Relaxed structures from a DFT study of these cases:
- cleavage on the (111) plane of ZnS (F-43m)
- the (111) surface of ZnS (F-43m)

They can include metastable forms, forms that only their symmetry keeps from distorting, and reference structures, such as a clean host or a free molecule. Many lattices were held, and may come from another functional. Learned potentials proposed many of the starting structures, and made any amorphous part.

A slab (6 S and 6 Zn atoms), relaxed in r2SCAN with the first 4 atoms held:
12
Lattice="3.8134 0 0 1.9067 3.3025 0 0 0 28.8" pbc="T T F"
S 0 0 12.477
Zn 1.907 1.101 13.256
S 1.907 1.101 15.591
Zn 3.813 2.202 16.369
S 1.915 1.113 6.2
Zn 3.822 2.215 6.93
S 3.816 2.206 9.365
Zn 0.003 0.004 10.06
S 3.814 2.19 18.774
Zn 1.908 3.29 19.471
S 1.912 3.301 21.933
Zn 1.913 1.101 22.514

A slab (24 S and 24 Zn atoms), relaxed in r2SCAN with the first 16 atoms held:
48
Lattice="7.6267 0 0 3.8134 6.605 0 0 0 28.8" pbc="T T F"
S 0 0 12.477
S 3.813 0 12.477
S 1.907 3.302 12.477
S 5.72 3.302 12.477
Zn 1.907 1.101 13.256
Zn 5.72 1.101 13.256
Zn 3.813 4.403 13.256
Zn 7.627 4.403 13.256
S 1.907 1.101 15.591
S 5.72 1.101 15.591
S 3.813 4.403 15.591
S 7.627 4.403 15.591
Zn 3.813 2.202 16.369
Zn 7.627 2.202 16.369
Zn 5.72 5.504 16.369
Zn 9.533 5.504 16.369
S 1.907 1.101 6.196
S 5.72 1.101 6.196
S 3.813 4.403 6.196
S 7.627 4.403 6.196
Zn 3.813 2.202 6.926
Zn 7.627 2.202 6.926
Zn 5.72 5.504 6.926
Zn 9.533 5.504 6.926
S 3.813 2.202 9.361
S 7.627 2.202 9.361
S 5.72 5.504 9.361
S 9.533 5.504 9.361
Zn 0 0 10.056
Zn 3.813 0 10.056
Zn 1.907 3.302 10.056
Zn 5.72 3.302 10.056
S 3.813 2.202 18.776
S 7.627 2.202 18.776
S 5.72 5.504 18.776
S 9.533 5.504 18.776
Zn 0 0 19.473
Zn 3.813 0 19.473
Zn 1.907 3.302 19.473
Zn 5.72 3.302 19.473
S 0 0 21.932
S 3.813 0 21.932
S 1.907 3.302 21.932
S 5.72 3.302 21.932
Zn 1.907 1.101 22.514
Zn 5.72 1.101 22.514
Zn 3.813 4.403 22.514
Zn 7.627 4.403 22.514

A slab (24 S and 24 Zn atoms), relaxed in r2SCAN with the first 12 atoms held:
48
Lattice="7.6267 0 0 3.8134 6.605 0 0 0 31.2" pbc="T T F"
Zn 1.907 1.101 13.256
Zn 5.721 1.101 13.256
Zn 3.814 4.403 13.256
Zn 7.627 4.403 13.256
S 1.907 1.101 15.591
S 5.721 1.101 15.591
S 3.814 4.403 15.591
S 7.627 4.403 15.591
Zn 3.814 2.202 16.369
Zn 7.627 2.202 16.369
Zn 5.721 5.504 16.369
Zn 9.534 5.504 16.369
S 1.946 1.132 6.142
S 5.682 1.132 6.142
S 3.814 4.365 6.14
Zn 3.814 2.209 7.031
Zn 7.627 1.741 7.084
Zn 5.313 5.747 7.079
Zn 9.942 5.747 7.079
S 5.736 5.499 9.348
S 9.519 5.499 9.348
S 3.814 2.206 9.385
S 7.627 2.225 9.354
Zn 3.814 0.023 10.137
Zn 1.925 3.298 10.139
Zn 5.703 3.298 10.139
Zn 7.627 0.003 10.151
S 5.723 3.305 12.477
S 9.532 3.305 12.477
S 3.814 6.604 12.472
S 7.627 6.602 12.474
S 3.814 2.129 18.72
S 7.627 2.199 18.661
S 5.781 5.537 18.721
S 9.474 5.537 18.721
Zn 1.917 3.305 19.369
Zn 5.711 3.305 19.369
Zn 3.814 6.591 19.369
Zn 7.627 6.602 19.847
S 1.911 3.301 21.684
S 5.717 3.301 21.684
S 3.814 6.597 21.685
Zn 3.814 4.399 21.898
S 7.627 6.601 22.318
Zn 1.67 1.234 22.802
Zn 5.958 1.234 22.802
Zn 7.627 4.127 22.801
S 7.627 2.198 24.239

A slab (24 S and 24 Zn atoms), relaxed in r2SCAN with the first 16 atoms held:
48
Lattice="7.6267 0 0 3.8134 6.605 0 0 0 28.8" pbc="T T F"
S 0 0 12.477
S 3.813 0 12.477
S 1.907 3.302 12.477
S 5.72 3.302 12.477
Zn 1.907 1.101 13.256
Zn 5.72 1.101 13.256
Zn 3.813 4.403 13.256
Zn 7.627 4.403 13.256
S 1.907 1.101 15.591
S 5.72 1.101 15.591
S 3.813 4.403 15.591
S 7.627 4.403 15.591
Zn 3.813 2.202 16.369
Zn 7.627 2.202 16.369
Zn 5.72 5.504 16.369
Zn 9.533 5.504 16.369
S 7.336 4.071 5.991
S 5.211 4.213 5.974
S 5.893 0.74 6.121
S 2.156 1.386 6.137
Zn 4.231 2.149 6.928
Zn 7.693 1.958 6.986
Zn 8.763 5.621 7.172
Zn 5.606 6.078 7.2
S 3.88 2.231 9.311
S 7.626 2.177 9.343
S 9.476 5.43 9.362
S 5.726 5.565 9.422
Zn 7.566 0.006 10.143
Zn 1.921 3.221 10.131
Zn 5.751 3.311 10.133
Zn 3.835 0.068 10.177
S 7.573 2.173 18.662
S 3.776 2.258 18.724
S 5.769 5.531 18.703
S 9.564 5.454 18.723
Zn 3.884 0.044 19.451
Zn 5.72 3.332 19.456
Zn 3.843 6.592 19.455
Zn 9.426 3.248 19.721
S 3.908 0.064 21.815
S 0.243 0.156 21.853
Zn 2.099 1.854 21.903
S 5.969 3.449 21.854
Zn 8.371 4.191 21.898
Zn 5.842 1.18 22.005
Zn 3.999 4.521 22.516
S 2.285 3.527 23.581

A slab (24 S and 24 Zn atoms), relaxed in r2SCAN with the first 12 atoms held:
48
Lattice="7.6267 0 0 3.8134 6.605 0 0 0 31.2" pbc="T T F"
S 0 0 14.812
S 3.813 0 14.812
S 1.907 3.302 14.812
S 5.72 3.302 14.812
Zn 1.907 1.101 15.591
Zn 5.72 1.101 15.591
Zn 3.813 4.403 15.591
Zn 7.627 4.403 15.591
S 1.907 1.101 17.926
S 5.72 1.101 17.926
S 3.813 4.403 17.926
S 7.627 4.403 17.926
Zn 1.92 3.309 7.755
S 5.735 1.105 8.461
S 1.922 1.178 8.542
S 3.765 4.372 8.543
S 7.702 4.374 8.546
Zn 5.732 5.511 9.198
Zn 3.966 2.126 9.441
Zn 7.505 2.126 9.441
Zn 9.549 5.668 9.443
S 5.728 5.509 11.579
S 3.826 2.204 11.747
S 7.634 2.205 11.747
S 9.543 5.512 11.748
Zn 1.918 3.307 12.481
Zn 5.731 3.326 12.477
Zn 3.839 6.602 12.478
Zn 7.619 6.599 12.478
Zn 3.812 2.202 18.694
Zn 7.627 2.202 18.694
Zn 5.72 5.503 18.694
Zn 9.533 5.502 18.728
S 3.806 2.192 21.027
S 7.628 2.191 21.028
S 5.717 5.5 21.028
S 9.53 5.498 21.062
Zn 5.717 3.294 21.761
Zn 0.017 0.003 21.861
Zn 3.789 0.005 21.862
Zn 1.904 3.272 21.86
S 0.129 0.069 24.198
S 3.681 0.065 24.198
S 1.904 3.143 24.196
S 5.715 3.294 24.153
Zn 5.718 0.956 24.298
Zn 3.69 4.466 24.3
Zn 7.74 4.461 24.299
